Relaxed structures from a DFT study of La in place of Hf paired with a vacancy of O at the 180° domain wall on (010) in polar orthorhombic (Pca21) Hf0.5Zr0.5O2

They can include metastable forms and reference structures, such as a clean host or a free molecule. Learned potentials proposed many of the starting structures, and made any amorphous part.

The defect with the wall at one place (Hf27LaO111Zr28, charge +1), relaxed in r2SCAN+rVV10:
167
Lattice="5.0629 5.2509 0 -5.0629 5.2509 0 0.001 0.0001 35.2089" pbc="T T T"
O -1.225 1.373 0.231
O -3.772 6.503 0.233
O 1.291 6.503 0.233
O -1.225 6.624 0.231
Hf 0.071 2.804 1.147
Hf 0.072 8.055 1.147
Zr -2.461 5.071 1.151
Zr 2.602 5.071 1.151
O -3.108 3.266 2.098
O 1.955 3.266 2.099
O -0.567 4.558 2.127
O -0.567 9.809 2.127
O -0.547 1.934 2.879
O -3.091 5.892 2.903
O 1.972 5.892 2.903
O -0.547 7.185 2.879
Hf 0.103 0.17 3.837
Hf 0.103 5.422 3.837
Zr -2.428 7.7 3.828
Zr 2.634 7.7 3.828
O -1.159 3.86 4.801
O -3.706 4.005 4.798
O 1.357 4.005 4.799
O -1.16 9.11 4.802
O -1.151 1.231 5.219
O -1.151 6.481 5.219
O -3.697 6.634 5.221
O 1.366 6.634 5.222
Hf 0.103 2.792 6.149
Zr -2.428 5.076 6.155
Zr 2.635 5.077 6.155
Hf 0.103 8.041 6.151
O -3.111 3.283 7.136
O 1.95 3.285 7.137
O -0.57 4.532 7.167
O -0.566 9.786 7.163
O -0.552 1.913 7.874
O -3.095 5.903 7.9
O 1.972 5.9 7.904
O -0.55 7.165 7.875
Hf 0.122 0.169 8.839
Hf 0.124 5.412 8.844
Zr -2.411 7.7 8.831
Zr 2.658 7.7 8.829
O -1.137 3.845 9.826
O -3.683 4.007 9.817
O 1.374 4.004 9.827
O -1.141 9.109 9.815
O -1.12 1.229 10.243
O -1.123 6.477 10.231
O -3.67 6.636 10.235
O 1.396 6.637 10.236
Hf 0.132 8.054 11.141
Hf 0.127 2.782 11.174
Zr -2.405 5.076 11.159
Zr 2.663 5.076 11.164
O -3.086 3.279 12.166
O 1.983 3.279 12.151
O -0.53 4.535 12.165
O -0.514 9.802 12.163
O -3.068 5.875 12.914
O 2.009 5.905 12.924
O -0.526 7.168 12.872
O -0.521 1.92 12.951
Hf 0.135 5.456 13.819
Zr -2.365 7.68 13.82
Hf 0.14 0.148 13.877
Zr 2.665 7.707 13.854
O -1.129 3.918 14.79
O 1.377 4.001 14.794
O -1.152 9.129 14.751
O -3.676 3.995 14.885
O -3.627 6.638 15.233
O 1.424 6.634 15.248
O -1.088 6.474 15.273
O -1.077 1.3 15.409
Hf 0.21 2.892 16
Zr -2.384 5.056 16.23
Zr 2.635 5.07 16.223
Hf 0.125 8.015 16.196
O -0.714 9.665 17.068
O 1.829 3.334 17.252
O -3.21 3.388 17.325
O -0.604 4.324 17.283
O -2.934 6.033 17.889
O 2.205 5.991 18
O -0.431 7.137 17.966
La 0.08 0.109 18.895
Hf 0.084 5.372 18.986
Zr -2.387 7.719 18.982
Zr 2.452 7.778 19.118
O -1.145 3.836 19.873
O 1.373 4.057 19.939
O -3.682 3.978 20.105
O -1.203 8.981 20.09
O -1.16 6.406 20.31
O -1.251 1.381 20.37
O 1.423 1.489 20.383
O 1.281 6.613 20.37
Hf 0.09 2.806 21.351
Zr -2.425 5.115 21.409
Zr 2.621 5.085 21.381
Hf 0.077 8.016 21.429
O -3.126 3.279 22.344
O 1.92 3.319 22.332
O -0.585 4.564 22.302
O -0.574 9.83 22.322
O -0.594 1.936 23.061
O -3.158 5.916 23.092
O 1.893 5.921 23.075
O -0.657 7.154 23.067
Hf 0.04 0.185 24.07
Hf 0.043 5.423 24.075
Zr -2.511 7.714 24.075
Zr 2.581 7.704 24.072
O 1.256 3.887 24.987
O -1.253 4.006 24.973
O 3.805 4.003 24.97
O 1.26 9.133 24.98
O 1.287 1.376 25.428
O -1.227 6.51 25.429
O 3.84 6.506 25.431
O 1.286 6.619 25.417
Hf -0.003 2.808 26.378
Zr -2.532 5.077 26.377
Zr 2.534 5.076 26.38
Hf -0.001 8.058 26.368
O -1.884 3.267 27.294
O 0.64 4.566 27.33
O -1.883 8.519 27.295
O 0.638 9.819 27.326
O 0.639 1.936 28.081
O -1.881 5.899 28.105
O 3.184 5.901 28.105
O 0.641 7.186 28.076
Hf -0.004 0.175 29.064
Hf -0.005 5.428 29.064
Zr -2.535 7.705 29.057
Zr 2.527 7.705 29.057
O 1.255 3.868 29.995
O -1.262 4.006 29.991
O 3.801 4.007 29.992
O 1.255 9.119 29.995
O -1.257 1.381 30.425
O -3.802 6.495 30.422
O 1.26 6.495 30.421
O -1.257 6.632 30.425
Hf -0.001 2.801 31.372
Zr -2.532 5.078 31.38
Zr 2.53 5.078 31.379
Hf -0.001 8.052 31.373
O -1.873 3.271 32.312
O 0.646 4.563 32.336
O -1.873 8.522 32.312
O 0.646 9.814 32.336
O 0.66 1.938 33.092
O -1.862 5.892 33.12
O 3.201 5.892 33.12
O 0.66 7.189 33.092
Hf 0.024 0.18 34.063
Hf 0.024 5.431 34.063
Zr -2.506 7.698 34.057
Zr 2.557 7.698 34.057
O -1.196 3.879 34.984
O -3.744 3.998 34.986
O 1.319 3.998 34.986
O -1.196 9.13 34.984
